Relaxed structures: Ba3Pt on amorphous HfO2

The learned potential PET-MAD made the oxide and the electrode by melting and quenching. DFT then relaxed the atoms toward forces of 0.1 eV/Å.

A periodic stack of oxide and electrode (Ba18Hf42O84Pt6), relaxed in r2SCAN:
150
Lattice="10.5 0 0 0 10.5 0 0 0 25.9428" pbc="T T T"
O 0.08 2.481 0.005
O 4.392 9.877 0.037
O 5.26 4.139 0.128
O 6.181 6.555 0.051
O 1.447 9.295 0.102
O 2.767 4.815 0.203
O 0.386 6.425 0.152
O 6.872 9.269 0.184
O 8.346 0.784 0.313
Hf 0.769 4.414 0.332
Hf 1.244 0.788 0.424
Hf 7.448 4.236 0.569
Hf 4.36 6.058 0.816
O 3.046 7.631 0.84
O 9.302 8.382 0.96
O 5.36 1.605 1.176
Hf 3.702 3.094 1.301
Hf 7.347 7.688 1.373
Hf 0.768 7.87 1.49
Hf 9.022 2.076 1.896
O 9.844 4.169 1.917
Hf 3.972 9.407 1.947
O 2.634 0.498 2
O 1.752 3.401 1.994
O 0.138 0.792 2.115
O 7.631 5.737 2.11
O 7.219 3.163 2.299
O 5.241 7.569 2.334
O 4.189 4.891 2.444
O 1.058 6.387 2.951
O 2.324 8.668 3.01
O 5.282 10.163 3.146
O 7.875 0.759 3.207
Hf 5.955 1.54 3.201
O 4.128 2.521 3.237
O 7.646 8.312 3.298
O 10.353 8.784 3.35
Hf 0.702 4.122 3.585
Hf 1.29 10.416 3.592
Hf 7.94 4.6 3.813
O 9.328 2.922 3.95
Hf 2.804 6.926 4.206
Hf 5.985 7.581 4.381
Hf 4.267 4.107 4.48
O 2.345 4.925 4.573
O 9.75 5.318 4.602
Hf 8.375 9.81 4.566
O 6.32 3.532 4.692
Hf 10.215 7.255 4.668
O 4.608 6.053 4.821
O 10.244 0.238 4.912
O 1.158 2.565 4.869
O 2.663 0.294 5.048
O 7.279 6.137 4.951
O 4.089 8.396 4.966
O 5.467 1.211 5.248
O 6.554 9.169 5.529
O 1.464 7.405 5.579
Hf 9.799 2.043 5.786
O 9.204 8.359 5.944
Hf 4.586 10.071 5.968
O 8.098 0.831 6.111
O 3.757 3.314 6.285
Hf 2.415 1.843 6.394
Hf 6.718 2.298 6.453
O 8.435 3.36 6.565
O 0.607 1.613 7.304
O 3.405 0.455 7.448
Ba 8.156 5.671 7.52
Ba 1.069 9.244 7.571
Ba 3.153 5.418 7.825
Ba 7.573 9.38 8.053
Ba 4.543 1.54 9.769
Ba 10.422 2.04 9.799
Pt 9.913 9.195 10.061
Pt 2.41 3.945 10.437
Ba 10.349 6.067 11.37
Ba 4.786 5.706 11.646
Ba 1.917 9.383 12.119
Ba 7.727 9.481 12.224
Pt 4.675 0.4 12.975
Ba 2.59 2.68 13.469
Pt 9.964 8.005 13.869
Ba 6.52 2.407 14.181
Pt 4.665 4.813 14.676
Pt 3.091 9.946 14.989
Ba 2.133 6.789 15.065
Ba 7.256 6.623 15.305
Ba 0.194 10.245 15.892
Ba 3.585 3.964 17.718
Ba 3.702 9.447 18.039
Ba 9.458 3.345 18.634
O 1.196 8.501 18.768
O 0.578 0.918 19.148
O 3.722 1.651 19.199
O 3.158 6.2 19.163
O 10.027 6.089 19.48
Hf 1.339 6.773 19.877
O 7.324 2.77 20.041
O 4.823 4.159 20.028
O 8.585 8.958 20.026
Hf 0.058 9.668 19.953
O 1.165 3.449 20.086
Hf 4.872 6.197 20.284
Hf 2.038 1.676 20.387
Hf 5.407 2.281 20.469
O 4.292 8.347 20.515
O 7.103 5.793 20.592
Hf 8.712 7 20.754
O 5.954 0.128 21.14
O 1.905 10.116 21.118
O 0.283 7.997 21.252
Hf 7.759 4.077 21.648
O 1.712 5.639 21.584
O 3.764 1.426 21.731
Hf 4.164 9.769 21.826
Hf 7.72 9.912 21.828
O 9.75 10.391 21.827
Hf 0.311 4.024 21.887
O 6.135 2.903 22.238
O 4.539 6.181 22.22
O 7.372 8.028 22.242
O 9.29 5.758 22.325
O 1.332 2.251 22.384
O 9.106 3.109 22.912
Hf 0.777 9.506 22.933
Hf 2.757 5.778 23.284
O 2.071 7.768 23.421
O 3.558 3.843 23.523
O 6.708 5.149 23.524
O 4.905 8.838 23.451
Hf 2.929 1.886 23.603
O 2.604 10.297 23.671
O 7.644 0.06 23.798
Hf 6.141 7.055 23.868
Hf 5.513 3.567 24.014
O 0.887 4.908 24.004
O 10.084 8.313 23.972
O 4.875 1.533 24.203
Hf 9.708 6.29 24.27
O 10.379 0.332 24.577
Hf 9.001 2.16 24.721
O 4.132 6.684 24.662
O 8.013 7.406 24.73
Hf 3.241 8.597 24.88
O 7.026 2.626 25.014
Hf 8.806 9.421 25.183
O 9.024 4.663 25.293
Hf 6.119 0.626 25.541
O 2.663 2.043 25.651

A periodic stack of oxide and electrode (Ba18Hf42O84Pt6), relaxed in r2SCAN:
150
Lattice="10.5 0 0 0 10.5 0 0 0 25.5319" pbc="T T T"
Hf 8.468 4.384 0.035
Hf 0.822 1.375 0.097
Hf 3.502 8.919 0.083
Hf 5.865 1.345 0.241
Hf 8.759 9.052 0.221
Hf 5.714 6.327 0.529
O 1.649 5.019 0.737
O 2.08 10.41 0.673
O 10.155 7.626 0.78
O 2.311 7.538 1.048
O 2.306 2.639 1.065
O 4.685 10.442 1.127
O 7.235 8.194 1.185
O 4.817 7.906 1.447
O 7.321 0.488 1.468
O 7.082 5.109 1.562
O 5.277 2.644 1.663
O 9.576 4.542 1.725
O 0.01 1.911 1.902
O 4.276 5.546 1.916
O 9.73 9.702 2.09
Hf 0.943 3.792 2.215
Hf 6.042 9.339 2.481
Hf 3.024 0.064 2.603
Hf 8.856 0.913 2.796
Hf 3.35 7.348 2.819
Hf 0.072 7.924 2.803
Hf 4.745 3.91 2.991
O 1.363 6.33 3.212
Hf 8.198 4.816 3.332
O 1.823 8.995 3.432
O 8.312 2.793 3.632
O 2.694 3.728 3.6
O 9.044 6.68 3.615
O 4.629 10.383 3.797
O 5.342 7.998 3.894
O 7.608 10.057 3.885
O 0.09 4.145 4.041
O 6.127 4.978 4.103
O 2.112 0.972 4.375
O 9.866 0.876 4.612
O 3.506 6.292 4.612
O 4.883 2.646 4.704
O 10.127 8.615 4.766
Hf 1.742 5.236 4.947
Hf 1.123 9.932 5.323
Hf 9.62 2.899 5.447
Hf 2.943 2.458 5.452
O 8.612 4.841 5.533
Hf 4.809 9.052 5.52
Hf 9.313 6.827 5.672
Hf 8.422 10.153 5.747
Hf 5.034 5.487 5.804
O 1.09 3.124 6.078
O 2.895 9.355 6.141
O 0.625 6.252 6.227
O 8.011 1.708 6.335
O 3.263 4.475 6.26
O 6.207 10.278 6.297
Hf 5.917 1.985 6.36
O 8.201 8.268 6.498
O 5.263 7.296 6.585
O 5.954 3.958 6.834
O 3.975 1.591 6.93
O 10.346 10.257 6.85
Ba 7.844 4.376 8.43
Ba 1.734 4.491 8.51
Ba 6.786 7.977 8.641
Ba 3.113 10.489 8.791
Ba 9.532 0.615 9.201
Pt 1.757 2.095 10.576
Pt 6.978 10.06 10.88
Ba 5.204 2.608 11.186
Pt 7.186 5.488 11.243
Ba 9.868 3.555 11.821
Ba 5.08 7.824 12.121
Ba 9.15 7.847 12.244
Ba 2.09 0.737 13.327
Ba 2.94 4.77 13.704
Ba 7.203 0.44 13.866
Ba 6.993 4.777 14.19
Pt 4.772 2.32 14.338
Pt 6.695 7.997 14.694
Pt 4.774 6.278 15.632
Ba 4.201 9.543 16.314
Ba 1.914 5.702 17.403
Ba 8.075 7.656 17.393
Ba 5.592 3.762 17.599
Ba 9.25 1.375 17.661
O 2.202 0.328 17.832
O 2.834 7.931 18.183
Hf 1.241 9.212 18.617
O 0.103 7.444 18.733
O 4.706 10.03 18.926
O 3.421 3.299 19
O 7.728 10.202 19.135
O 6.102 7.762 19.217
Hf 3.055 1.259 19.406
O 7.673 5.028 19.53
O 6.894 2.402 19.596
Hf 4.17 8.197 19.662
O 9.703 2.527 19.84
O 10.306 10.146 19.808
Hf 6.06 0.619 19.951
O 1.612 5.362 20.143
O 4.513 5.881 20.231
O 2.477 9.476 20.229
Hf 6.519 6.332 20.533
Hf 0.072 6.57 20.553
Hf 3.199 4.319 20.676
Hf 8.13 3.44 20.795
Hf 8.572 9.44 20.776
O 8.616 7.394 20.863
Hf 0.344 1.293 21.044
O 4.331 1.062 21.091
O 2.078 2.599 21.253
O 6.705 9.957 21.476
O 0.854 7.839 21.729
O 4.233 8.387 21.716
O 9.701 5.203 21.854
O 6.923 4.876 21.983
O 9.233 0.227 22.128
O 7.06 2.339 22.347
O 9.778 2.574 22.333
O 4.261 3.641 22.332
Hf 2.388 9.025 22.333
O 6.587 7.354 22.354
O 1.654 0.371 22.465
Hf 3.36 1.647 22.776
Hf 8.29 6.363 23.09
Hf 5.726 9.056 23.117
Hf 0.076 4.078 23.383
Hf 6.015 3.848 23.491
Hf 8.472 1.519 23.633
O 3.918 10.153 23.629
O 1.858 5.154 23.789
O 8.64 8.114 24.003
O 1.814 2.508 24.054
O 2.108 8.137 24.149
O 6.841 0.097 24.263
O 4.551 2.279 24.412
O 7.076 5.62 24.559
O 9.855 5.699 24.566
O 5.107 7.887 24.615
O 4.715 4.91 24.867
O 9.661 0.317 24.983
O 7.188 2.797 25.031
O 9.902 2.917 24.988
Hf 2.956 3.934 25.094
Hf 1.109 6.676 25.168
